Relaxed structures: amorphous Co40Fe40Cr10Nb10

A learned potential made each cell by melting and quenching, and DFT then relaxed it at 0 K.

A cell of the glass, with its volume free (40 Co, 10 Cr, 40 Fe and 10 Nb atoms), relaxed in r2SCAN:
100
Lattice="10.7101 0 0 0 10.7101 0 0 0 10.7101" pbc="T T T"
Fe 1.407 3.349 0.107
Co 8.486 6.296 0.241
Co 0.079 7.16 0.238
Co 6.713 7.881 0.3
Co 9.944 2.653 0.419
Co 8.969 8.711 0.443
Fe 8.007 4.15 0.745
Fe 7.058 10.271 0.763
Fe 0.433 9.474 0.874
Cr 2.936 1.883 0.99
Co 7.412 1.907 0.952
Fe 5.263 3.615 1.048
Fe 4.21 6.071 1.241
Co 5.086 0.654 1.335
Fe 2.399 7.745 1.307
Cr 4.737 8.786 1.451
Fe 2.632 10.256 1.566
Fe 0.497 1.102 1.676
Co 2.867 4.22 1.875
Nb 0.003 5.139 1.902
Fe 9.149 10.436 2.113
Nb 6.589 6.014 2.173
Co 8.971 7.178 2.3
Fe 9.175 2.706 2.592
Co 0.473 7.882 2.636
Fe 7.1 8.822 2.608
Fe 6.756 3.442 2.935
Fe 1.225 2.896 3.038
Fe 7.215 0.716 3.324
Nb 4.597 2.172 3.34
Co 4.604 4.751 3.33
Co 2.919 8.752 3.432
Fe 4.936 10.191 3.397
Co 2.628 0.907 3.519
Fe 8.585 4.992 3.562
Nb 2.185 6.043 3.601
Cr 0.794 10.129 3.583
Fe 4.92 7.403 3.802
Cr 9.915 1.098 4.136
Co 7.526 7.258 4.323
Nb 9.323 8.92 4.315
Co 10.234 6.356 4.441
Co 2.677 3.687 4.736
Fe 10.594 3.955 4.809
Co 6.438 5.227 4.811
Cr 7.949 2.813 4.906
Co 6.544 9.398 4.871
Co 1.137 8.139 4.952
Co 1.207 1.415 5.273
Co 5.737 0.95 5.451
Fe 5.353 3.361 5.538
Co 4.16 5.534 5.49
Co 8.225 0.254 5.643
Co 3.276 7.615 5.632
Nb 3.426 10.09 5.587
Fe 3.458 1.903 6.147
Fe 5.659 7.493 6.113
Co 1.492 5.825 6.232
Fe 10.675 10.074 6.161
Nb 8.145 6.152 6.4
Fe 9.816 2.165 6.586
Fe 10.342 7.505 6.61
Co 1.306 3.14 6.786
Fe 8.248 8.709 6.75
Co 7.635 3.834 7.09
Co 3.39 4.074 7.104
Fe 7.162 1.622 7.157
Co 1.696 8.506 7.203
Fe 6.286 9.928 7.214
Fe 10.186 4.692 7.395
Fe 5.695 5.103 7.524
Nb 1.745 0.282 7.714
Co 5.2 2.745 7.838
Fe 9.178 0.334 7.926
Fe 4.505 0.553 7.942
Nb 3.409 6.506 7.989
Co 3.972 8.946 7.953
Nb 6.299 7.478 8.532
Co 1.7 4.518 8.675
Cr 0.836 6.721 8.654
Co 0.262 2.471 8.81
Cr 9.195 7.234 8.844
Fe 10.53 9.266 8.846
Fe 2.824 2.31 8.897
Co 8.737 2.765 9.012
Fe 7.938 5.161 8.968
Cr 7.918 9.316 9.17
Cr 6.979 0.845 9.326
Co 6.549 3.387 9.58
Fe 4.041 4.316 9.733
Cr 2.027 8.65 9.746
Co 5.457 9.684 9.772
Fe 10.254 4.85 9.926
Fe 3.395 10.624 10.035
Co 1.043 0.641 10.117
Co 4.891 1.834 10.077
Co 4.199 7.567 10.126
Co 5.986 5.614 10.324
Fe 9.329 0.463 10.431
Fe 2.073 5.774 10.678

A cell of the glass, with its volume free (40 Co, 10 Cr, 40 Fe and 10 Nb atoms), relaxed in r2SCAN:
100
Lattice="10.7098 0 0 0 10.7098 0 0 0 10.7098" pbc="T T T"
Fe 4.738 5.827 0.02
Fe 8.559 2.109 0.061
Co 4.593 8.242 0.096
Cr 5.343 0.182 0.15
Co 3.52 1.888 0.158
Co 0.327 1.993 0.193
Fe 9.304 10.323 0.158
Co 7.003 9.229 0.452
Cr 1.336 4.184 0.708
Fe 6.694 6.923 0.736
Fe 1.764 0.256 0.935
Fe 2.574 6.325 1.045
Co 0.122 6.544 1.037
Co 8.804 7.857 1.089
Cr 3.949 3.871 1.168
Cr 7.3 0.678 1.524
Co 8.607 5.516 1.618
Fe 0.186 8.911 1.661
Co 3.047 8.977 1.675
Fe 7.683 3.306 1.879
Fe 5.552 2.18 2.023
Co 9.98 3.207 2.061
Fe 3.918 0.422 2.268
Co 4.442 7.106 2.276
Co 5.614 9.125 2.339
Nb 10.09 0.713 2.457
Nb 5.754 4.953 2.508
Nb 1.801 2.335 2.598
Fe 8.217 9.382 2.74
Fe 0.498 5.004 2.843
Co 2.934 5.038 3.238
Fe 1.747 10.216 3.223
Nb 7.238 6.932 3.429
Fe 9.916 6.957 3.387
Nb 1.866 7.438 3.436
Co 4.054 2.803 3.555
Fe 8.638 4.624 3.823
Fe 8.252 1.984 3.886
Fe 10.489 9.249 4.02
Nb 5.89 0.603 4.102
Fe 3.937 9.142 4.144
Fe 10.409 3.016 4.449
Co 3.146 0.771 4.51
Fe 6.322 3.201 4.452
Fe 4.806 6.838 4.601
Co 8.441 10.586 4.733
Fe 6.299 8.945 4.754
Fe 0.637 0.89 4.976
Fe 2.175 3.054 5.034
Co 4.314 4.585 5.126
Co 0.983 5.107 5.102
Fe 8.616 8.205 5.154
Co 6.739 5.28 5.344
Fe 0.292 7.405 5.661
Fe 1.968 9.436 5.66
Co 4.498 2.231 5.825
Co 9.148 5.917 5.802
Fe 2.731 6.714 5.894
Cr 8.43 3.497 6.119
Cr 10.105 9.592 6.294
Co 4.642 10.56 6.259
Co 6.802 1.538 6.352
Fe 6.866 7.318 6.524
Fe 9.18 1.225 6.592
Co 0.4 2.918 6.749
Fe 4.557 8.328 6.722
Co 2.62 1.297 6.766
Co 5.888 3.637 6.909
Fe 4.945 5.875 7.034
Nb 7.134 9.905 7.01
Nb 2.928 4.024 7.301
Co 0.918 5.726 7.338
Co 0.657 0.461 7.43
Co 9.278 7.509 7.559
Fe 0.979 8.323 7.838
Cr 7.415 5.396 7.877
Co 2.865 9.805 7.892
Fe 9.674 4.621 8.084
Nb 4.928 1.316 8.391
Fe 9.422 10.001 8.451
Co 7.624 2.853 8.581
Nb 3.229 6.961 8.697
Fe 9.939 1.842 8.827
Co 5.341 9.367 8.811
Co 0.873 3.649 9.02
Fe 5.159 4.149 9.018
Co 5.886 6.894 9.023
Co 2.186 1.736 9.056
Fe 7.707 8.319 9.193
Co 7.444 0.419 9.39
Co 0.769 5.995 9.605
Cr 0.802 10.436 9.637
Co 2.906 4.643 9.713
Co 8.78 6.236 9.873
Cr 10.202 8.166 9.869
Co 3.328 10.209 10.065
Fe 7.13 4.6 10.432
Cr 1.818 8.349 10.361
Co 6.114 2.473 10.527
Fe 9.728 4.202 10.574

A cell of the glass, with its volume free (40 Co, 10 Cr, 40 Fe and 10 Nb atoms), relaxed in r2SCAN:
100
Lattice="10.7244 0 0 0 10.7244 0 0 0 10.7244" pbc="T T T"
Co 1.538 0.235 0.133
Co 5.366 0.877 0.137
Co 7.977 6.589 0.426
Co 9.098 2.439 0.515
Fe 10.13 7.643 0.731
Fe 3.281 1.817 0.774
Nb 2.55 4.717 1.023
Co 3.763 10.11 0.988
Fe 1.579 8.809 1.095
Cr 8.479 9.41 1.171
Nb 0.822 2.475 1.281
Fe 5.18 3.186 1.344
Fe 10.061 5.112 1.278
Fe 3.568 7.526 1.68
Fe 7.524 4.318 1.794
Fe 6.103 6.894 1.813
Nb 6.022 9.524 1.982
Nb 7.349 1.374 2.065
Fe 10.073 0.546 2.258
Co 4.717 5.136 2.443
Co 0.836 6.671 2.45
Co 4.76 1.068 2.567
Co 10.606 9.016 2.614
Fe 8.442 7.397 2.726
Nb 2.173 0.258 2.812
Fe 9.516 2.99 2.825
Cr 3.051 3.103 3.013
Co 0.819 4.317 3.21
Fe 8.461 9.774 3.575
Fe 5.619 3.107 3.653
Fe 2.807 5.751 3.708
Fe 2.036 8.237 3.821
Fe 4.306 9.703 3.834
Nb 9.255 5.371 3.913
Co 4.662 7.277 3.879
Cr 6.675 5.69 3.98
Co 0.74 2.01 4.051
Co 6.592 8.451 4.19
Co 7.725 3.228 4.319
Co 9.086 1.244 4.433
Fe 0.202 10.462 4.536
Nb 6.501 0.491 4.647
Cr 3.77 1.661 4.765
Cr 10.269 7.921 4.78
Fe 0.923 5.801 5.103
Fe 4.462 4.659 5.197
Co 2.006 3.611 5.252
Co 2.743 9.76 5.446
Co 10.087 3.423 5.454
Fe 8.031 7.466 5.599
Co 3.599 7.41 5.965
Fe 8.715 10.023 5.966
Co 5.88 6.724 6.091
Cr 1.954 1.193 6.243
Fe 5.751 2.69 6.172
Co 7.302 4.711 6.2
Co 5.316 9.17 6.181
Co 7.999 2.211 6.451
Cr 9.615 5.792 6.535
Fe 1.345 7.772 6.505
Co 2.694 5.383 6.62
Cr 0.464 9.858 6.7
Co 4.448 0.545 6.828
Fe 10.141 1.471 6.819
Fe 6.903 0.311 7.248
Nb 3.577 2.932 7.408
Fe 0.919 3.592 7.397
Co 9.654 8.045 7.404
Co 2.921 9.454 7.746
Fe 7.252 8.746 7.768
Fe 9.234 3.844 7.919
Fe 4.829 5.278 7.934
Cr 0.676 5.997 7.982
Fe 5 7.672 8.124
Fe 6.737 3.756 8.338
Co 9.326 10.401 8.283
Nb 7.532 6.299 8.352
Fe 2.791 7.037 8.387
Co 1.234 0.418 8.54
Co 5.715 1.675 8.645
Fe 8.298 1.795 8.886
Cr 5.246 9.936 8.878
Co 2.579 4.819 9.08
Co 3.444 0.697 9.249
Nb 0.632 8.697 9.231
Co 10.554 2.059 9.263
Co 9.76 6.365 9.495
Fe 2.06 2.603 9.587
Co 8.651 8.498 9.652
Fe 4.462 3.414 9.811
Fe 0.312 4.349 9.906
Fe 3.319 8.666 10.034
Co 7.36 10.612 9.981
Co 8.482 4.358 10.1
Co 4.169 6.379 10.348
Fe 6.153 8.081 10.313
Fe 6.122 5.198 10.496
Co 1.499 6.642 10.542
Fe 9.888 0.112 10.554
Co 6.846 2.667 10.562

A cell of the glass, with its volume free (40 Co, 10 Cr, 40 Fe and 10 Nb atoms), relaxed in r2SCAN:
100
Lattice="10.7223 0 0 0 10.7223 0 0 0 10.7223" pbc="T T T"
Co 7.938 3.951 0.03
Fe 10.238 4.907 0.479
Co 7.382 1.504 0.56
Co 10.011 7.297 0.621
Co 1.074 8.939 0.731
Co 6.465 10.048 0.676
Fe 2.001 2.401 0.835
Co 7.652 7.624 0.942
Nb 9.001 9.841 1.108
Cr 3.698 6.129 1.19
Co 5.283 7.827 1.187
Co 0.292 0.612 1.441
Cr 4.364 3.923 1.595
Fe 2.611 0.136 1.662
Fe 1.789 4.642 1.682
Cr 8.188 5.588 1.885
Nb 5.016 1.495 2.062
Fe 6.836 3.373 2.1
Co 0.078 3.186 2.188
Fe 2.958 8.373 2.199
Co 8.954 1.762 2.304
Co 4.859 9.782 2.316
Fe 1.111 6.813 2.473
Cr 5.94 5.899 2.696
Co 7.177 0.135 2.763
Co 9.548 7.837 2.851
Co 0.816 9.41 3.004
Fe 10.046 5.294 3.184
Co 2.932 2.783 3.274
Nb 7.034 8.425 3.26
Fe 9.472 10.592 3.543
Fe 3.345 5.663 3.57
Cr 0.976 1.335 3.701
Co 5.276 3.701 3.898
Cr 3.058 10.577 3.926
Co 4.527 8.009 4.063
Fe 9.553 2.918 4.303
Fe 7.597 4.429 4.319
Nb 7.162 1.741 4.523
Nb 1.219 4.18 4.532
Co 2.24 7.983 4.542
Fe 5.476 10.324 4.493
Co 8.232 6.698 4.642
Co 0.218 6.756 4.868
Fe 4.474 1.708 5.007
Fe 9.779 8.759 5.048
Nb 5.534 5.899 5.302
Co 7.812 9.966 5.329
Co 1.037 9.988 5.371
Fe 3.72 3.853 5.603
Cr 9.981 0.967 5.672
Co 9.546 4.946 5.666
Fe 2.55 5.97 5.877
Fe 6.045 8.478 5.992
Nb 2.113 1.651 6.151
Fe 3.432 9.836 6.216
Fe 6.12 3.328 6.312
Co 8.471 2.996 6.547
Fe 5.583 0.359 6.759
Co 0.183 3.233 6.799
Co 7.506 5.306 6.761
Cr 3.867 7.587 6.82
Fe 1.169 8.087 6.783
Co 0.481 5.571 7.041
Nb 8.99 7.307 7.05
Cr 7.802 0.822 7.188
Co 2.317 4.014 7.435
Co 9.673 9.816 7.431
Fe 4.48 5.217 7.739
Co 7.354 9.254 7.746
Co 1.197 10.507 7.705
Nb 4.478 2.539 8.018
Fe 6.267 6.88 7.991
Fe 10.068 1.556 8.097
Co 5 9.197 8.195
Co 3.504 0.281 8.305
Fe 9.274 4.308 8.434
Fe 2.255 6.308 8.403
Co 6.544 4.39 8.608
Co 2.723 8.753 8.741
Fe 1.757 2.096 8.858
Fe 7.6 2.361 8.873
Cr 10.482 6.383 9.125
Fe 0.492 8.567 9.135
Fe 5.85 0.467 9.395
Co 0.977 4.237 9.448
Co 8.177 0.058 9.479
Co 8.872 8.429 9.5
Fe 4.234 7.127 9.571
Co 8.156 6.141 9.745
Fe 6.482 8.416 9.831
Fe 10.422 10.637 9.831
Fe 3.324 4.345 9.93
Fe 1.976 0.017 10.123
Co 3.838 1.603 10.413
Fe 5.718 2.979 10.41
Nb 9.891 2.297 10.541
Fe 5.952 5.66 10.611
Fe 4.132 9.616 10.625
Fe 1.679 6.681 10.713
